Relaxed structures: Pm-3m HoHg(110) on R-3m Bi2Se3(0001)

4 cells of HoHg(110) on 5 of Bi2Se3(0001), with [001] along [10-10]; the film is strained by +0.2% and −1.9% in the plane and +1.0% along its normal. The learned potential PET-MAD placed the film on the substrate, for up to three pairs of terminations. DFT then relaxed up to 6 Å on each side of the interface, with the rest of the substrate held and the rest of the film rigid, and the same atoms of each slab alone.

The interface (30 Bi, 20 Hg, 20 Ho and 45 Se atoms), relaxed in r2SCAN+rVV10:
115
Lattice="0 7.1838 0 -10.3689 -3.5919 0 0 0 53.76" pbc="T T F"
Se -10.361 -3.585 6.923
Se -8.287 0.007 6.923
Se -4.139 0.007 6.923
Se -6.213 3.599 6.923
Se -2.066 3.599 6.923
Bi -8.289 -2.388 8.462
Bi -10.363 1.204 8.462
Bi -6.215 1.204 8.462
Bi -2.067 1.204 8.462
Bi -4.141 4.795 8.462
Se -10.364 -1.194 10.399
Se -6.216 -1.194 10.399
Se -8.29 2.398 10.399
Se -4.143 2.398 10.399
Se -2.069 5.99 10.399
Bi -8.295 0 12.318
Bi -4.148 0 12.318
Bi 0 0 12.318
Bi -6.221 3.592 12.318
Bi -2.074 3.592 12.318
Se -8.295 -2.395 13.876
Se -6.221 1.197 13.876
Se -2.074 1.197 13.876
Se -4.148 4.789 13.876
Se 0 4.789 13.876
Se -6.221 -1.197 16.623
Se -8.295 2.395 16.623
Se -4.148 2.395 16.623
Se 0 2.395 16.623
Se -2.074 5.986 16.623
Bi -8.295 0 18.182
Bi -4.148 0 18.182
Bi 0 0 18.182
Bi -6.221 3.592 18.182
Bi -2.074 3.592 18.182
Se -8.295 -2.395 20.117
Se -6.221 1.197 20.117
Se -2.074 1.197 20.117
Se -4.148 4.789 20.117
Se 0 4.789 20.117
Bi -6.221 -1.197 22.053
Bi -8.295 2.395 22.053
Bi -4.148 2.395 22.053
Bi 0 2.395 22.053
Bi -2.074 5.986 22.053
Se -8.295 0 23.612
Se -4.148 0 23.612
Se 0 0 23.612
Se -6.221 3.592 23.612
Se -2.074 3.592 23.612
Se -8.295 -2.395 26.358
Se -6.221 1.197 26.358
Se -2.074 1.197 26.358
Se -4.148 4.789 26.358
Se 0 4.789 26.358
Bi -6.221 -1.197 27.917
Bi -8.295 2.395 27.917
Bi -4.148 2.395 27.917
Bi 0 2.395 27.917
Bi -2.074 5.986 27.917
Se -4.148 0.005 29.74
Se -2.183 3.557 29.849
Se -6.107 3.554 29.858
Se -10.318 -3.54 29.975
Se -8.348 0.049 29.976
Bi -6.713 1.468 31.777
Bi -1.593 1.476 31.774
Bi -4.171 5.105 31.791
Bi -8.227 4.098 31.999
Bi -0.073 4.097 32.002
Se -4.141 0.07 33.642
Se -5.84 3.779 33.886
Se -2.462 3.775 33.882
Se -10.185 -3.485 34.002
Se -8.481 0.109 34.005
Ho -4.153 1.96 35.595
Ho -4.152 5.47 35.746
Ho -9.295 -1.716 36.002
Ho -9.382 1.878 36.006
Hg -6.64 0.142 36.442
Hg -1.668 0.148 36.439
Hg -6.81 3.602 36.481
Hg -1.496 3.612 36.48
Hg -4.156 3.641 38.397
Hg -4.154 0.11 38.638
Hg -9.263 0.085 38.701
Hg -9.415 3.687 38.704
Ho -6.712 -1.719 38.807
Ho -6.728 1.891 38.823
Ho -1.589 1.896 38.823
Ho -1.597 5.47 38.806
Ho -9.34 -1.705 41.356
Hg -6.748 0.09 41.356
Hg -1.564 0.09 41.356
Ho -9.34 1.886 41.356
Ho -4.156 1.886 41.356
Hg -6.748 3.682 41.356
Hg -1.564 3.682 41.356
Ho -4.156 5.478 41.356
Ho -6.748 -1.706 44.008
Hg -9.337 0.096 44.042
Hg -4.152 0.096 44.042
Ho -6.748 1.886 44.008
Ho -1.563 1.886 44.008
Hg -9.337 3.688 44.042
Hg -4.152 3.688 44.042
Ho -1.563 5.478 44.008
Ho -9.342 -1.705 46.675
Hg -6.753 0.094 46.699
Hg -1.569 0.094 46.699
Ho -9.342 1.887 46.675
Ho -4.157 1.887 46.675
Hg -6.753 3.686 46.699
Hg -1.569 3.686 46.699
Ho -4.157 5.479 46.675

The strained slab of Pm-3m HoHg(110) alone (20 Hg and 20 Ho atoms), relaxed in r2SCAN+rVV10:
40
Lattice="0 7.1838 0 -10.3689 -3.5919 0 0 0 24" pbc="T T F"
Ho -9.348 -1.695 6.81
Ho -9.348 1.897 6.81
Ho -4.162 1.897 6.81
Ho -4.164 5.489 6.81
Hg -6.755 0.101 6.889
Hg -1.571 0.1 6.889
Hg -6.755 3.692 6.889
Hg -1.571 3.693 6.888
Ho -6.755 -1.695 9.431
Hg -9.347 0.101 9.359
Hg -4.162 0.101 9.359
Ho -6.755 1.897 9.431
Ho -1.57 1.897 9.431
Hg -9.347 3.692 9.359
Hg -4.163 3.693 9.359
Ho -1.571 5.489 9.431
Ho -9.349 -1.697 11.999
Hg -6.756 0.099 11.999
Hg -1.572 0.099 11.999
Ho -9.349 1.895 11.999
Ho -4.164 1.895 11.999
Hg -6.756 3.691 11.999
Hg -1.572 3.691 11.999
Ho -4.164 5.487 11.999
Ho -6.756 -1.697 14.651
Hg -9.345 0.104 14.685
Hg -4.16 0.104 14.685
Ho -6.756 1.895 14.651
Ho -1.572 1.895 14.651
Hg -9.345 3.696 14.685
Hg -4.16 3.696 14.685
Ho -1.572 5.487 14.651
Ho -9.35 -1.696 17.318
Hg -6.761 0.102 17.342
Hg -1.577 0.102 17.342
Ho -9.35 1.896 17.318
Ho -4.165 1.896 17.318
Hg -6.761 3.694 17.342
Hg -1.577 3.694 17.342
Ho -4.165 5.488 17.318
